Relaxed structures from a DFT study of the aqueous cleavage of the In-O bond of In(OH)2(H2O)-OGa(OH)2(H2O) (a cluster model of an oxide of In, Ga, Zn or Sn, such as IGZO or ITO) by HCl; 3 further explicit waters, its parts already together

They can include metastable forms and fragments. Learned potentials proposed many of the starting structures.

The reactants' complex (1 Cl, 1 Ga, 15 H, 1 In and 10 O atoms, singlet), relaxed in B3LYP-D4 in a continuum of water:
28
pbc="F F F"
O -1.348 -1.918 0.79
Ga -0.836 -1.808 -1.009
O -0.299 -3.345 -1.846
O -2.175 -0.893 -1.927
O 0.493 -0.464 -0.87
In 0.15 1.472 0.049
O 1.627 0.74 1.598
O -1.441 0.636 1.4
O 1.912 2.068 -1.269
Cl 3.665 -0.35 -0.542
O -1.384 1.595 -1.603
O 0.732 -1.597 2.517
O -0.172 3.376 0.757
H -2.074 -2.533 0.97
H 0.298 -3.865 -1.288
H 1.274 -0.106 2.009
H -2.245 -1.159 -2.855
H 2.434 0.442 1.11
H -2.31 1.035 1.232
H 2.63 1.387 -1.161
H 2.31 2.918 -1.013
H -1.775 0.68 -1.793
H -2.129 2.178 -1.385
H -1.546 -0.353 1.243
H -0.042 -1.808 1.934
H 0.375 -1.578 3.418
H 0.444 3.99 0.331
H 1.432 -0.738 -0.795

The products' complex (1 Cl, 1 Ga, 15 H, 1 In and 10 O atoms, singlet), relaxed in B3LYP-D4 in a continuum of water:
28
pbc="F F F"
O -0.39 -0.395 2.527
Ga 1.023 -1.342 1.715
O 2.396 -0.061 1.599
O 1.514 -2.856 2.655
O 0.41 -1.893 0.058
In -0.159 1.595 -0.804
O -0.781 -0.41 -3.805
O -1.196 1.515 1.103
O 0.917 0.118 -1.789
Cl -0.496 3.756 -1.791
O 1.636 2.069 0.421
O -2.229 -1.6 -0.15
O -2.014 0.611 -1.595
H -0.174 -0.1 3.425
H -0.875 0.731 1.721
H -0.004 -0.245 -3.207
H 1.836 -2.635 3.542
H -2.178 -0.213 -1.039
H 3.207 -0.418 1.206
H 1.857 0.351 -1.841
H -1.245 -1.756 -0.021
H 1.475 2.739 1.105
H 1.975 1.224 0.91
H -2.157 1.413 1.001
H 0.669 -1.244 -0.638
H -2.572 -1.415 0.737
H -1.778 0.265 -2.495
H -0.666 0.198 -4.551

An intermediate (1 Cl, 1 Ga, 15 H, 1 In and 10 O atoms, singlet), relaxed in B3LYP-D4 in a continuum of water:
28
pbc="F F F"
O 0.149 -3.182 2.127
Ga -0.066 -2.187 0.604
O 0.851 -2.898 -0.852
O -1.816 -1.772 0.082
O 0.644 -0.429 0.679
In 0.688 0.956 -1.046
O -0.834 2.179 0.074
O 1.818 -0.76 -2.005
O -1.203 -0.062 -1.826
Cl 0.696 2.296 -3.125
O -2.641 0.555 1.212
O 1.001 3.357 1.684
O 2.318 1.902 -0.103
H -0.454 -2.898 2.83
H 1.519 -3.551 -0.594
H -1.503 1.597 0.537
H -2.403 -2.531 -0.049
H -0.335 2.665 0.782
H 1.706 -0.812 -2.968
H -1.046 -0.523 -2.666
H -1.541 -0.76 -1.187
H -2.536 0.499 2.174
H -2.4 -0.345 0.872
H 1.497 -1.647 -1.631
H 1.615 2.839 1.08
H 1.115 2.967 2.564
H 2.77 2.49 -0.727
H 0.39 0.054 1.48
